Relaxed structures: SeS

In SeS, one Se atom in 12 (site 1 of 3) was replaced by Cl, As or Sb. All runs used one cell of 24 atoms, in which the atoms and the lattice relaxed.

SeS (P1), relaxed in rVV10:
24
Lattice="8.3225 0.0779 -0.0316 -4.025 7.4936 0.1122 4.1083 -0.0135 9.6774" pbc="T T T"
Se 2.284 3.784 0.042
Se -1.878 3.745 0.058
Se -3.89 7.492 0.114
Se 0.271 7.531 0.099
Se 2.797 0.913 1.721
Se 6.959 0.952 1.705
Se 0.785 4.66 1.777
Se 4.946 4.699 1.761
S 0.828 3.004 3.368
S 4.989 3.043 3.353
S -1.184 6.751 3.425
S 2.977 6.79 3.409
Se 2.251 3.758 4.99
Se 6.413 3.797 4.974
Se 0.239 7.505 5.046
Se 4.4 7.544 5.03
S 2.828 0.74 6.584
S 6.989 0.779 6.568
S 0.815 4.487 6.64
S 4.976 4.525 6.624
S 4.949 3.023 8.077
S 9.11 3.061 8.062
S 2.936 6.769 8.133
S 7.098 6.808 8.118

Cl substituting for Se (site 1 of 3) in SeS (P1), 1 in 12, spin-polarized, relaxed in rVV10:
24
Lattice="8.6118 0.1748 0.0024 -4.0775 7.2514 0.0229 4.2903 -0.0569 9.7182" pbc="T T T"
Cl 4.418 0.224 0.321
Se 7.409 1.094 1.722
Se 5.195 4.653 1.711
Se 0.897 4.496 1.752
Se 2.858 1.032 1.854
S 0.978 2.805 3.325
S 5.201 3.015 3.339
S 3.312 6.703 3.328
S -1.144 6.631 3.393
Se 6.673 3.712 4.931
Se 2.343 3.627 4.987
Se 0.359 7.256 4.998
Se 4.716 7.347 4.994
S 7.211 0.657 6.598
S 0.784 4.17 6.608
S 5.255 4.458 6.607
S 3.017 0.717 6.654
S 2.838 6.315 7.774
S 9.45 2.887 8.084
S 5.228 2.962 8.057
S 7.514 6.707 8.168
Se 4.558 -0.017 9.702
Se 2.325 3.535 9.678
Se 6.682 3.677 9.719

As substituting for Se (site 1 of 3) in SeS (P1), 1 in 12, relaxed in rVV10:
24
Lattice="8.293 0.1396 -0.052 -3.9532 7.3323 0.1926 4.0689 0.1078 9.7405" pbc="T T T"
Se 0.179 0.023 0.01
Se -1.83 3.647 0.141
As 0.401 7.318 0.187
Se 0.741 5.099 1.508
Se 2.773 0.93 1.741
Se 6.983 1.021 1.718
Se 4.961 4.672 1.806
S 4.976 3.025 3.403
S 0.751 2.967 3.51
S 3.044 6.685 3.518
S -1.095 6.636 3.551
Se 6.432 3.764 5.003
Se 2.085 3.684 5.065
Se 4.468 7.446 5.134
Se 0.327 7.381 5.164
S 7.03 0.84 6.618
S 2.875 0.888 6.6
S 4.978 4.573 6.619
S 0.684 4.31 6.821
S 4.944 3.136 8.141
S 7.138 6.884 8.228
S 9.107 2.969 8.259
S 2.949 6.661 8.277
Se 6.309 3.99 9.76

Sb substituting for Se (site 1 of 3) in SeS (P1), 1 in 12, spin-polarized, relaxed in rVV10:
24
Lattice="8.3338 0.0929 -0.0331 -4.0155 7.3873 0.1672 4.1121 0.0626 9.8292" pbc="T T T"
Se 0.233 0.037 0.017
Se -1.86 3.692 0.126
Se 0.741 5.052 1.524
Se 7.061 0.976 1.756
Se 4.979 4.653 1.826
Se 2.703 0.944 1.863
S 5.003 3.022 3.44
S 3.027 6.679 3.512
S 0.723 2.97 3.584
S -1.13 6.646 3.582
Se 2.064 3.69 5.126
Se 6.455 3.749 5.055
Se 4.436 7.419 5.148
Se 0.289 7.407 5.186
S 7.049 0.797 6.621
S 2.909 0.833 6.67
S 4.996 4.541 6.691
S 0.661 4.311 6.867
S 4.977 3.093 8.201
S 2.841 6.654 8.225
S 9.157 2.928 8.334
S 7.222 6.84 8.299
Se 6.346 3.909 9.843
Sb 4.537 7.492 9.975
